Relaxed point defects in VMg3S4 (R-3m)

Each is one defect in a periodic cell, named by the atoms that it adds and removes. Nearby atoms may have rearranged, and its site needn't be the most stable one. Unless it was free, the lattice is the bulk crystal's, which may come from another functional.

One V vacancy (Mg120S160V39, net moment 1.5 μB), relaxed in r2SCAN+rVV10:
319
Lattice="-7.313 6.2754 0.0014 7.313 6.2754 0.0014 0 2.0783 -59.305" pbc="T T T"
V -1.799 5.235 -59.286
V 1.806 5.234 -59.286
V -3.665 8.304 -59.256
V 0.004 8.334 -59.275
V 3.675 8.303 -59.255
V 0.003 14.61 -59.126
S 0.004 4.215 -57.903
S -5.478 7.313 -57.885
S -1.825 7.31 -57.86
S 1.834 7.31 -57.86
S 5.487 7.315 -57.882
S -3.66 10.463 -57.894
S 0.004 10.47 -57.894
S 3.667 10.463 -57.895
V -1.818 5.172 -56.452
V 1.825 5.173 -56.452
V -3.679 8.359 -56.476
V 0.004 8.359 -56.472
V 3.687 8.36 -56.476
V -1.817 11.539 -56.492
V 1.824 11.538 -56.491
S 0.004 6.24 -55.061
S -3.659 6.252 -55.06
S 3.667 6.252 -55.06
S -5.479 9.401 -55.07
S -1.827 9.4 -55.089
S 1.835 9.4 -55.089
S 5.488 9.401 -55.07
S 0.004 12.504 -55.05
V 0.004 2.117 -53.845
V -1.844 5.225 -53.666
V 1.852 5.224 -53.666
V -3.672 8.416 -53.712
V 0.004 8.38 -53.692
V 3.681 8.416 -53.713
V -1.8 11.489 -53.684
V 1.808 11.488 -53.684
S 0.005 4.176 -52.25
S -5.492 7.341 -52.261
S 5.501 7.341 -52.26
S -1.832 7.344 -52.243
S 1.841 7.344 -52.243
S 0.005 10.449 -52.21
S -3.641 10.466 -52.215
S 3.651 10.466 -52.215
Mg -3.662 6.294 -50.736
Mg 0.006 6.282 -50.74
Mg 3.672 6.294 -50.737
Mg -5.486 9.413 -50.729
Mg -1.822 9.417 -50.708
Mg 1.832 9.417 -50.707
Mg 5.497 9.413 -50.729
Mg 0.006 12.571 -50.741
S 0.006 2.099 -49.221
S -1.822 5.239 -49.233
S 1.834 5.239 -49.233
S -3.654 8.373 -49.221
S 0.006 8.369 -49.216
S 3.665 8.373 -49.22
S -1.82 11.519 -49.223
S 1.832 11.519 -49.224
Mg 0.006 4.195 -47.724
Mg -5.48 7.328 -47.714
Mg -1.823 7.325 -47.717
Mg 1.835 7.325 -47.717
Mg 5.492 7.328 -47.714
Mg -3.652 10.47 -47.722
Mg 0.006 10.469 -47.718
Mg 3.664 10.47 -47.722
S -3.65 6.281 -46.212
S 0.006 6.281 -46.211
S 3.662 6.281 -46.211
S -5.479 9.422 -46.213
S -1.823 9.421 -46.214
S 1.835 9.421 -46.214
S 5.491 9.422 -46.213
S 0.006 12.558 -46.208
Mg 0.006 2.099 -44.709
Mg -1.822 5.235 -44.707
Mg 1.834 5.235 -44.707
Mg -3.65 8.374 -44.708
Mg 0.006 8.374 -44.709
Mg 3.663 8.374 -44.708
Mg -1.822 11.51 -44.706
Mg 1.835 11.51 -44.706
S 0.006 4.188 -43.201
S -5.478 7.327 -43.201
S -1.822 7.327 -43.201
S 1.834 7.327 -43.201
S 5.491 7.327 -43.201
S -3.65 10.464 -43.2
S 0.006 10.464 -43.2
S 3.663 10.464 -43.2
Mg -1.822 3.142 -41.697
Mg 1.834 3.142 -41.697
Mg -3.65 6.28 -41.697
Mg 0.006 6.28 -41.697
Mg 3.663 6.28 -41.697
Mg -1.822 9.417 -41.695
Mg 1.834 9.417 -41.695
Mg 0.006 12.555 -41.696
S 0.006 2.095 -40.191
S -1.822 5.233 -40.19
S 1.834 5.233 -40.19
S -3.65 8.37 -40.189
S 0.006 8.37 -40.189
S 3.662 8.37 -40.189
S -1.822 11.508 -40.189
S 1.834 11.508 -40.189
Mg 0.006 4.186 -38.686
Mg -5.479 7.324 -38.685
Mg -1.822 7.324 -38.685
Mg 1.834 7.324 -38.685
Mg 5.491 7.324 -38.685
Mg -3.651 10.462 -38.684
Mg 0.006 10.462 -38.684
Mg 3.662 10.462 -38.684
S -1.823 3.139 -37.179
S 1.834 3.139 -37.179
S -3.651 6.277 -37.178
S 0.006 6.277 -37.178
S 3.662 6.277 -37.178
S -1.823 9.415 -37.178
S 1.834 9.415 -37.178
S 0.006 12.552 -37.177
Mg 0.005 2.092 -35.675
Mg -1.823 5.23 -35.674
Mg 1.834 5.23 -35.674
Mg -3.651 8.368 -35.673
Mg 0.005 8.368 -35.673
Mg 3.662 8.368 -35.673
Mg -1.823 11.505 -35.673
Mg 1.834 11.505 -35.673
S 0.005 4.183 -34.168
S -5.479 7.321 -34.167
S -1.823 7.321 -34.167
S 1.834 7.321 -34.167
S 5.49 7.321 -34.167
S -3.651 10.459 -34.166
S 0.005 10.459 -34.166
S 3.662 10.459 -34.166
Mg -1.823 3.136 -32.663
Mg 1.833 3.136 -32.663
Mg -3.651 6.274 -32.663
Mg 0.005 6.274 -32.663
Mg 3.662 6.274 -32.663
Mg -1.823 9.412 -32.662
Mg 1.833 9.412 -32.662
Mg 0.005 12.549 -32.661
S 0.005 2.09 -31.157
S -1.823 5.227 -31.156
S 1.833 5.227 -31.156
S -3.652 8.365 -31.156
S 0.005 8.365 -31.155
S 3.661 8.365 -31.156
S -1.823 11.503 -31.155
S 1.833 11.503 -31.155
Mg -3.652 4.181 -29.652
Mg 0.005 4.181 -29.652
Mg 3.661 4.18 -29.652
Mg -5.48 7.318 -29.651
Mg -1.823 7.318 -29.651
Mg 1.833 7.318 -29.651
Mg 5.49 7.318 -29.651
Mg 0.005 10.456 -29.65
S -1.823 3.134 -28.145
S 1.833 3.134 -28.145
S -3.651 6.271 -28.145
S 0.005 6.271 -28.145
S 3.661 6.271 -28.145
S -1.823 9.409 -28.144
S 1.833 9.409 -28.144
S 0.005 12.547 -28.143
Mg 0.005 2.087 -26.641
Mg -1.823 5.225 -26.64
Mg 1.833 5.225 -26.64
Mg -3.652 8.362 -26.64
Mg 0.005 8.362 -26.64
Mg 3.661 8.362 -26.64
Mg -1.823 11.5 -26.639
Mg 1.833 11.5 -26.639
S -3.651 4.178 -25.134
S 0.005 4.178 -25.134
S 3.662 4.178 -25.134
S -5.48 7.316 -25.133
S -1.823 7.316 -25.133
S 1.833 7.316 -25.133
S 5.49 7.316 -25.133
S 0.005 10.453 -25.132
Mg -1.823 3.131 -23.629
Mg 1.833 3.131 -23.629
Mg -3.652 6.269 -23.629
Mg 0.005 6.269 -23.629
Mg 3.661 6.269 -23.629
Mg -1.823 9.407 -23.628
Mg 1.834 9.407 -23.628
Mg 0.005 12.545 -23.627
S 0.005 2.085 -22.123
S -1.823 5.222 -22.122
S 1.833 5.222 -22.122
S -3.651 8.36 -22.121
S 0.005 8.36 -22.121
S 3.662 8.36 -22.121
S -1.823 11.498 -22.12
S 1.833 11.498 -22.12
Mg -3.651 4.176 -20.617
Mg 0.005 4.176 -20.617
Mg 3.662 4.176 -20.617
Mg -5.479 7.313 -20.617
Mg -1.823 7.313 -20.616
Mg 1.834 7.313 -20.616
Mg 5.49 7.313 -20.617
Mg 0.005 10.451 -20.616
S -1.823 3.129 -19.111
S 1.834 3.129 -19.111
S -3.651 6.267 -19.11
S 0.006 6.267 -19.11
S 3.662 6.267 -19.11
S -1.823 9.404 -19.109
S 1.834 9.405 -19.109
S 0.006 12.542 -19.109
Mg 0.006 2.082 -17.606
Mg -1.823 5.22 -17.605
Mg 1.834 5.22 -17.605
Mg -3.651 8.358 -17.605
Mg 0.006 8.358 -17.605
Mg 3.662 8.358 -17.605
Mg -1.822 11.496 -17.604
Mg 1.834 11.496 -17.604
S -3.651 4.173 -16.099
S 0.006 4.173 -16.099
S 3.662 4.173 -16.099
S -5.479 7.311 -16.098
S -1.822 7.311 -16.098
S 1.834 7.311 -16.098
S 5.491 7.311 -16.098
S 0.006 10.449 -16.097
Mg -1.822 3.127 -14.594
Mg 1.834 3.127 -14.594
Mg -3.651 6.264 -14.593
Mg 0.006 6.264 -14.593
Mg 3.662 6.264 -14.593
Mg -1.822 9.402 -14.593
Mg 1.834 9.402 -14.593
Mg 0.006 12.54 -14.592
S 0.006 2.08 -13.088
S -5.479 5.218 -13.087
S -1.822 5.218 -13.087
S 1.834 5.218 -13.087
S 5.491 5.218 -13.087
S -3.651 8.356 -13.086
S 0.006 8.355 -13.086
S 3.663 8.356 -13.086
Mg -3.651 4.171 -11.582
Mg 0.006 4.171 -11.582
Mg 3.662 4.171 -11.582
Mg -5.479 7.309 -11.582
Mg -1.822 7.309 -11.582
Mg 1.834 7.309 -11.582
Mg 5.491 7.309 -11.582
Mg 0.006 10.446 -11.581
S -1.822 3.124 -10.075
S 1.834 3.124 -10.075
S -3.651 6.262 -10.075
S 0.006 6.262 -10.075
S 3.662 6.262 -10.075
S -1.823 9.399 -10.073
S 1.834 9.399 -10.073
S 0.006 12.538 -10.074
Mg 0.005 2.077 -8.572
Mg -5.48 5.218 -8.573
Mg -1.823 5.218 -8.574
Mg 1.833 5.218 -8.574
Mg 5.49 5.217 -8.573
Mg -3.652 8.352 -8.571
Mg 0.005 8.353 -8.57
Mg 3.662 8.352 -8.57
S -3.651 4.167 -7.063
S 0.005 4.167 -7.062
S 3.661 4.167 -7.063
S -5.48 7.304 -7.059
S -1.824 7.304 -7.058
S 1.833 7.304 -7.059
S 5.49 7.304 -7.059
S 0.005 10.443 -7.061
V -1.823 3.127 -5.605
V 1.832 3.127 -5.605
V -3.653 6.257 -5.599
V 0.005 6.258 -5.6
V 3.662 6.257 -5.6
V -1.825 9.405 -5.604
V 1.833 9.405 -5.605
V 0.005 12.532 -5.594
S 0.004 2.099 -4.217
S -5.484 5.244 -4.204
S -1.826 5.243 -4.206
S 1.835 5.242 -4.206
S 5.492 5.244 -4.204
S -3.652 8.379 -4.215
S 0.004 8.384 -4.217
S 3.66 8.379 -4.216
V -1.823 3.112 -2.804
V 1.831 3.111 -2.803
V -3.66 6.28 -2.793
V 0.004 6.284 -2.801
V 3.667 6.28 -2.794
V -1.821 9.397 -2.801
V 1.829 9.396 -2.8
V 0.004 12.55 -2.767
S -3.643 4.157 -1.411
S 0.004 4.175 -1.419
S 3.65 4.157 -1.412
S -5.493 7.291 -1.359
S -1.83 7.293 -1.377
S 1.838 7.292 -1.377
S 5.5 7.291 -1.36
S 0.004 10.448 -1.38
V -1.845 9.425 0.007
V 1.851 9.425 0.007
